Relaxed point defects in AlPZnSe (Pmn21)

Each is one defect in a periodic cell, named by the atoms that it adds and removes. Nearby atoms may have rearranged, and its site needn't be the most stable one. Unless it was free, the lattice is the bulk crystal's, which may come from another functional.

Cu in place of one Zn atom (Al12CuP12Se12Zn11, charge -1), relaxed in r2SCAN:
48
Lattice="3.9151 -6.8236 6.4471 3.9151 -6.8236 -6.4471 7.8303 6.8236 0" pbc="T T T"
P 3.918 -6.274 -4.06
P 7.827 -6.315 -4.067
Se 5.821 -2.836 -3.998
Se 9.783 -2.827 -4.002
Zn 7.783 -4.107 -3.295
Zn 11.756 -4.127 -3.27
Al 5.838 -7.313 -3.221
Cu 3.915 -4.188 -3.24
Al 5.884 -0.544 -3.233
Al 9.825 -0.492 -3.232
P 5.873 -0.507 -0.853
P 9.794 -0.497 -0.851
Se 7.839 -10.831 -0.784
P 5.869 -7.335 -0.844
P 9.785 -7.339 -0.844
Se 3.925 -4.004 -0.808
Se 7.823 -4 -0.796
Se 11.749 -3.998 -0.786
P 1.952 -0.517 -0.846
Se 7.838 2.829 -0.783
Zn 9.777 -2.685 -0.053
Al 7.833 -13.141 0.043
Zn 5.882 -9.514 0.003
Zn 9.788 -9.523 0.002
Al 3.92 -6.277 0.007
Al 7.825 -6.309 0.006
Al 11.742 -6.309 0.012
Zn 2.001 -2.711 -0.035
Zn 5.839 -2.702 -0.049
Al 3.911 0.502 0.007
Al 7.831 0.515 -0.002
Zn 5.87 4.13 -0.031
P 3.918 -6.312 2.382
P 7.83 -6.328 2.379
P 11.754 -6.313 2.38
Se 1.963 -2.817 2.447
Se 5.879 -2.823 2.44
Se 9.797 -2.824 2.432
P 7.831 0.504 2.374
Se 5.921 -9.666 2.452
Al 5.866 -7.375 3.223
Zn 3.916 -4.127 3.198
Zn 7.841 -4.14 3.176
Zn 11.795 -4.114 3.168
Al 5.867 -0.514 3.232
Al 9.793 -0.514 3.231
P 9.785 -0.506 5.601
Se 7.835 -4.009 5.657

Cu in place of one Zn atom (Al12CuP12Se12Zn11, charge +1, atomic moments summing to 1.3 μB), relaxed in r2SCAN:
48
Lattice="3.9151 -6.8236 6.4471 3.9151 -6.8236 -6.4471 7.8303 6.8236 0" pbc="T T T"
P 7.848 -6.301 -4.067
P 3.935 -6.245 -4.027
Se 5.849 -2.86 -3.997
Se 9.811 -2.789 -4.015
Zn 7.842 -4.102 -3.277
Zn 11.754 -4.11 -3.257
Al 5.886 -7.324 -3.22
Cu 3.906 -4.1 -3.25
Al 5.857 -0.525 -3.217
Al 9.781 -0.473 -3.209
Se 7.836 -10.814 -0.784
P 5.881 -7.35 -0.836
P 9.792 -7.356 -0.842
Se 3.914 -4.03 -0.836
Se 7.845 -4.016 -0.799
Se 11.749 -4.004 -0.778
P 1.952 -0.522 -0.831
P 5.875 -0.536 -0.844
P 9.785 -0.52 -0.839
Se 7.818 2.81 -0.791
Zn 1.958 -2.731 -0.063
Zn 5.879 -2.735 -0.06
Al 7.841 -13.117 0.016
Zn 5.87 -9.535 -0.018
Zn 9.795 -9.54 -0.019
Al 3.919 -6.335 0.001
Al 7.84 -6.323 0.004
Al 11.747 -6.321 0.003
Zn 9.785 -2.709 -0.032
Al 3.924 0.497 0.001
Al 7.83 0.501 0.009
Zn 5.869 4.12 -0.041
P 3.91 -6.292 2.381
P 7.821 -6.318 2.381
P 11.731 -6.308 2.376
Se 1.962 -2.813 2.418
Se 5.872 -2.833 2.419
Se 9.78 -2.81 2.441
P 7.828 0.524 2.387
Se 5.886 -9.655 2.456
Al 5.858 -7.337 3.227
Zn 3.916 -4.109 3.2
Zn 7.834 -4.128 3.185
Zn 11.739 -4.108 3.179
Al 5.876 -0.522 3.226
Al 9.784 -0.498 3.23
P 9.801 -0.508 5.615
Se 7.833 -4.011 5.662

Cu in place of one Zn atom (Al12CuP12Se12Zn11, charge +3), relaxed in r2SCAN:
48
Lattice="3.9151 -6.8236 6.4471 3.9151 -6.8236 -6.4471 7.8303 6.8236 0" pbc="T T T"
P 7.842 -6.269 -4.063
P 3.931 -6.204 -4.026
Se 5.826 -2.856 -4.012
Se 9.794 -2.76 -4.033
Zn 7.825 -4.065 -3.282
Zn 11.731 -4.068 -3.273
Al 5.88 -7.3 -3.233
Cu 3.901 -4.069 -3.24
Al 5.842 -0.505 -3.226
Al 9.77 -0.443 -3.215
Se 3.91 -4.027 -0.85
Se 7.838 -10.807 -0.8
P 5.891 -7.363 -0.835
P 9.799 -7.368 -0.841
Se 7.851 -4.016 -0.81
Se 11.762 -4.001 -0.792
P 1.96 -0.531 -0.832
P 5.878 -0.549 -0.843
P 9.788 -0.531 -0.836
Se 7.825 2.809 -0.805
Zn 5.888 -2.752 -0.067
Zn 1.96 -2.743 -0.069
Zn 5.876 4.101 -0.057
Al 7.853 -13.117 -0.004
Zn 5.88 -9.552 -0.017
Zn 9.803 -9.56 -0.034
Al 3.93 -6.346 -0.014
Al 7.853 -6.327 -0.003
Al 11.756 -6.324 -0.008
Zn 9.798 -2.729 -0.041
Al 3.934 0.494 -0.008
Al 7.837 0.498 0.002
P 3.901 -6.266 2.379
P 7.812 -6.287 2.385
P 11.72 -6.284 2.377
Se 1.948 -2.793 2.406
Se 5.852 -2.811 2.404
Se 9.769 -2.795 2.43
P 7.825 0.554 2.392
Se 5.894 -9.654 2.461
Al 5.848 -7.315 3.212
Zn 3.898 -4.077 3.184
Zn 7.811 -4.084 3.173
Zn 11.723 -4.075 3.173
Al 5.869 -0.498 3.215
Al 9.776 -0.479 3.221
Se 7.836 -4.013 5.648
P 9.808 -0.517 5.62

Cu in place of one Zn atom (Al12CuP12Se12Zn11, atomic moments summing to 0.7 μB), relaxed in r2SCAN:
48
Lattice="3.9151 -6.8236 6.4471 3.9151 -6.8236 -6.4471 7.8303 6.8236 0" pbc="T T T"
P 7.847 -6.303 -4.076
P 3.94 -6.246 -4.053
Se 5.852 -2.877 -4.026
Se 9.818 -2.785 -4.011
Zn 7.842 -4.102 -3.286
Zn 11.757 -4.12 -3.252
Al 5.882 -7.31 -3.207
Cu 3.909 -4.114 -3.239
Al 5.857 -0.548 -3.221
Al 9.796 -0.462 -3.204
P 5.872 -0.529 -0.851
Se 7.837 -10.82 -0.789
P 5.871 -7.339 -0.839
P 9.79 -7.34 -0.849
Se 3.907 -4.03 -0.812
Se 7.835 -4.01 -0.801
Se 11.743 -4.001 -0.776
P 1.957 -0.529 -0.838
P 9.791 -0.505 -0.839
Se 7.82 2.814 -0.789
Zn 5.86 -2.724 -0.054
Al 7.845 -13.122 0.016
Zn 5.872 -9.521 -0.012
Zn 9.794 -9.525 -0.028
Al 3.92 -6.311 0.026
Al 7.832 -6.318 0.003
Al 11.745 -6.314 0.007
Zn 1.969 -2.729 -0.039
Zn 9.777 -2.693 -0.039
Al 3.92 0.5 0.001
Al 7.828 0.506 0.007
Zn 5.867 4.128 -0.04
Se 5.884 -9.665 2.443
P 3.912 -6.31 2.391
P 7.824 -6.334 2.374
P 11.73 -6.324 2.375
Se 1.957 -2.807 2.44
Se 5.877 -2.827 2.426
Se 9.783 -2.819 2.438
P 7.83 0.515 2.379
Al 5.859 -7.354 3.234
Zn 3.92 -4.118 3.196
Zn 7.834 -4.141 3.176
Zn 11.751 -4.121 3.175
Al 5.875 -0.515 3.23
Al 9.785 -0.505 3.237
P 9.793 -0.505 5.61
Se 7.835 -4.012 5.652

Cu in place of one Zn atom (Al12CuP12Se12Zn11, charge +2, atomic moments summing to 0.7 μB), relaxed in r2SCAN:
48
Lattice="3.9151 -6.8236 6.4471 3.9151 -6.8236 -6.4471 7.8303 6.8236 0" pbc="T T T"
P 7.848 -6.295 -4.084
P 3.935 -6.229 -4.05
Se 5.84 -2.873 -4.035
Se 9.803 -2.773 -4.048
Cu 3.91 -4.092 -3.259
Zn 7.836 -4.089 -3.299
Zn 11.739 -4.089 -3.283
Al 5.884 -7.307 -3.229
Al 5.847 -0.522 -3.227
Al 9.773 -0.451 -3.216
P 9.796 -7.375 -0.855
Se 3.91 -4.034 -0.861
P 5.876 -0.55 -0.859
P 1.956 -0.538 -0.852
P 9.788 -0.533 -0.852
Se 7.832 -10.823 -0.816
P 5.884 -7.366 -0.85
Se 7.841 -4.025 -0.827
Se 11.76 -4.015 -0.807
Se 7.825 2.8 -0.818
Zn 9.804 -9.57 -0.05
Zn 1.963 -2.746 -0.073
Zn 5.883 -2.749 -0.067
Zn 9.795 -2.733 -0.059
Zn 5.875 4.097 -0.07
Al 7.85 -13.131 -0.004
Zn 5.877 -9.553 -0.019
Al 3.927 -6.348 -0.011
Al 7.848 -6.338 -0.011
Al 11.754 -6.335 -0.011
Al 3.929 0.48 -0.013
Al 7.836 0.49 -0.002
Se 5.892 -9.668 2.447
P 3.903 -6.287 2.363
P 7.818 -6.323 2.362
P 11.722 -6.302 2.361
Se 1.951 -2.803 2.398
Se 5.869 -2.828 2.399
Se 9.77 -2.807 2.409
P 7.826 0.533 2.371
Al 5.848 -7.329 3.213
Zn 3.905 -4.092 3.169
Zn 7.825 -4.122 3.157
Zn 11.721 -4.089 3.162
Al 5.873 -0.51 3.216
Al 9.776 -0.489 3.22
Se 7.838 -4.03 5.628
P 9.804 -0.523 5.601
